Relaxed structures: Fm-3m Au(110) on Fd-3m ZnCr2O4(110)

4 cells of Au(110) on 1 of ZnCr2O4(110), with [1-10] along [1-10]; the film is strained by +1.5% and +0.2% in the plane and −1.0% along its normal. The learned potential PET-MAD placed the film on the substrate, for up to three pairs of terminations. DFT then relaxed up to 6 Å on each side of the interface, with the rest of the substrate held and the rest of the film rigid, and the same atoms of each slab alone.

The interface (Au32Cr28O56Zn14), relaxed in r2SCAN+rVV10:
130
Lattice="5.899 0 0 0 8.2434 0 0 0 46.08" pbc="T T F"
O 0.013 5.864 6.821
O 0.001 2.295 7.222
Cr 0.004 4.18 7.255
Zn 0.002 7.149 8.239
O 1.529 0.111 8.555
O 4.374 0.111 8.552
Cr 1.342 1.935 8.629
Cr 4.558 1.937 8.626
O 1.392 3.936 8.594
O 4.508 3.94 8.589
Zn 2.95 4.939 8.845
O 2.952 1.991 9.736
Cr 2.953 8.187 9.819
O 5.898 2.176 9.996
Cr 0 4.127 10.084
O 0 6.064 10.121
O 2.95 6.27 10.139
Zn 0 0.934 11.529
Zn 2.949 3.043 11.453
O 1.359 4.211 11.494
O 4.539 4.211 11.493
Cr 1.462 6.216 11.476
Cr 4.438 6.215 11.477
O 1.643 8.156 11.46
O 4.256 8.156 11.46
O 0 6.109 12.804
O 2.95 6.256 12.804
Cr 2.95 0 12.944
Cr 0 4.122 12.944
O 2.95 1.987 13.085
O 0 2.135 13.085
O 1.615 0.074 14.419
O 4.284 0.074 14.419
Cr 1.475 2.061 14.419
Cr 4.424 2.061 14.419
O 1.334 4.048 14.419
O 4.565 4.048 14.419
Zn 2.95 5.152 14.419
Zn 0 7.213 14.419
O 2.95 1.987 15.753
O 0 2.135 15.753
Cr 2.95 0 15.894
Cr 0 4.122 15.894
O 0 6.109 16.034
O 2.95 6.256 16.034
Zn 0 1.03 17.369
Zn 2.95 3.091 17.369
O 1.334 4.196 17.369
O 4.565 4.196 17.369
Cr 1.475 6.183 17.369
Cr 4.424 6.183 17.369
O 1.615 8.17 17.369
O 4.284 8.17 17.369
O 0 6.109 18.703
O 2.95 6.256 18.703
Cr 2.95 0 18.843
Cr 0 4.122 18.843
O 2.95 1.987 18.984
O 0 2.135 18.984
O 1.615 0.074 20.318
O 4.284 0.074 20.318
Cr 1.475 2.061 20.318
Cr 4.424 2.061 20.318
O 1.334 4.048 20.318
O 4.565 4.048 20.318
Zn 2.95 5.152 20.318
Zn 0 7.213 20.318
O 2.95 1.987 21.652
O 0 2.135 21.652
Cr 2.95 0 21.793
Cr 0 4.122 21.793
O 0 6.109 21.933
O 2.95 6.256 21.933
Zn 0 0.989 23.244
Zn 2.95 3.086 23.256
O 1.336 4.209 23.271
O 4.562 4.209 23.27
Cr 1.472 6.205 23.262
Cr 4.427 6.206 23.263
O 1.624 8.175 23.26
O 4.275 8.175 23.26
O 0 6.127 24.58
O 2.949 6.284 24.608
Cr 5.898 4.167 24.725
Cr 2.948 0.032 24.813
O 0 2.185 24.833
O 2.95 2.03 24.91
Zn 2.948 5.045 26.042
O 1.567 0.16 26.146
O 4.329 0.156 26.146
Cr 1.41 2.02 26.158
Cr 4.488 2.016 26.156
O 1.324 4.081 26.223
O 4.574 4.085 26.218
Zn 5.898 7.293 26.215
O 5.896 2.174 27.436
Cr 5.894 4.191 27.652
O 5.894 6.087 27.731
Au 1.524 6.988 29.186
Au 4.354 6.982 29.185
Au 1.577 2.808 29.379
Au 4.298 2.811 29.371
Au 2.939 0.643 30.598
Au 5.886 0.734 30.592
Au 5.886 4.81 30.59
Au 2.936 4.929 30.583
Au 1.447 6.889 32.079
Au 4.423 6.889 32.079
Au 1.469 2.752 32.166
Au 4.399 2.752 32.163
Au 2.934 0.695 33.539
Au 5.883 0.684 33.531
Au 5.883 4.849 33.511
Au 2.934 4.854 33.507
Au 1.458 2.78 34.996
Au 4.408 2.78 34.996
Au 1.458 6.901 34.996
Au 4.408 6.901 34.996
Au 2.936 0.716 36.388
Au 5.885 0.716 36.388
Au 2.936 4.838 36.388
Au 5.885 4.838 36.388
Au 1.46 2.775 37.968
Au 4.409 2.775 37.968
Au 1.46 6.897 37.968
Au 4.409 6.897 37.968
Au 2.935 0.714 39.199
Au 5.885 0.714 39.199
Au 2.935 4.835 39.199
Au 5.885 4.835 39.199

The strained slab of Fm-3m Au(110) alone (Au32), relaxed in r2SCAN+rVV10:
32
Lattice="5.899 0 0 0 8.2434 0 0 0 23.04" pbc="T T F"
Au 1.454 2.815 6.584
Au 4.411 2.812 6.583
Au 1.46 6.933 6.581
Au 4.407 6.933 6.58
Au 2.931 0.753 7.805
Au 5.882 0.75 7.806
Au 2.933 4.871 7.808
Au 5.88 4.874 7.814
Au 1.458 2.817 9.39
Au 4.406 2.811 9.393
Au 1.454 6.938 9.391
Au 4.402 6.938 9.39
Au 2.93 0.756 10.777
Au 5.88 0.756 10.777
Au 2.93 4.878 10.776
Au 5.879 4.878 10.778
Au 1.455 2.818 12.256
Au 4.404 2.818 12.256
Au 1.455 6.939 12.256
Au 4.404 6.939 12.256
Au 2.932 0.754 13.649
Au 5.881 0.754 13.649
Au 2.932 4.876 13.649
Au 5.881 4.876 13.649
Au 1.456 2.813 15.229
Au 4.406 2.813 15.229
Au 1.456 6.935 15.229
Au 4.406 6.935 15.229
Au 2.932 0.752 16.46
Au 5.881 0.752 16.46
Au 2.932 4.874 16.46
Au 5.881 4.874 16.46
